Relaxed crystal structures

CdPo (F-43m), relaxed in r2SCAN+rVV10:
{"group": "F-43m", "cell": {"a": 6.706}, "sites": [["Cd", "4a", 0, 0, 0], ["Po", "4c", 0.25, 0.25, 0.25]]}

GaN (F-43m), relaxed in r2SCAN+rVV10:
{"group": "F-43m", "cell": {"a": 4.488}, "sites": [["Ga", "4a", 0, 0, 0], ["N", "4c", 0.25, 0.25, 0.25]]}
